CsSr2AsI2 (P-6m2)

This crystal was derived from RbSr2AsI2 (P-6m2; itself a randomly generated crystal) by replacing Rb by Cs.

Method
The geometry is from PBEsol (VASP, 450 eV cutoff) under symmetry constraints. Single-point runs followed with G0W0@PBE (ABINIT). Values from the machine-learned potential PET-OMAD-S follow a separate relaxation.

Computing times, on virtual CPUs of a shared server
Method | k-points | One run
PBEsol (VASP) | 7×7×2 | not given
r2SCAN (GPAW) | 7×7×2 | 89 s on 4 CPUs
HSE06@PBE (GPAW) | 4×4×1 | 46 s on 2 CPUs
G0W0@PBE (ABINIT) | 3×3×1 | not given
PET-OMAD-S | n/a | under 1 s on 1 CPU
One run is the wall time to compute the 6-atom cell from scratch, at fixed geometry with those k-points, plus any analysis of its bands, orbitals and charges, which differs between methods.

The G0W0@PBE gap is rough, as its k-mesh is coarse. Spin-orbit coupling is left out of the properties listed below, though the crystal holds I. The formation energy's elemental references include the I2 molecule.

Structure
data_CsSr2AsI2
_symmetry_space_group_name_H-M 'P-6m2'
_symmetry_Int_Tables_number 187
_cell_length_a 4.54
_cell_length_b 4.54
_cell_length_c 13.288
_cell_angle_alpha 90
_cell_angle_beta 90
_cell_angle_gamma 120
loop_
_atom_site_label
_atom_site_fract_x
_atom_site_fract_y
_atom_site_fract_z
As1 0.6667 0.3333 0
Cs1 0 0 0.5
Sr1 0 0 0.1273
I1 0.3333 0.6667 0.3025

Properties
Property | PBEsol | G0W0@PBE | PET-OMAD-S
Band gap (eV) | 0.59 | 1.28 | n/a
Formation energy (eV/atom) | −1.467 | n/a | −1.450
Volume per atom (Å³) | 39.53 | n/a | 39.25
Bulk modulus (GPa) | 23 | n/a | 21
Harmonic-mean electron mass (m_e) | 0.257 | n/a | n/a

In PBEsol the gap is direct; the valence edge is mainly As p and Sr d. Local-orbital PBE in the program CP2K disagrees on the volume per atom, giving 42.58 Å³.

Stability
At 0 K, PBEsol finds no imaginary vibration at the zone centre.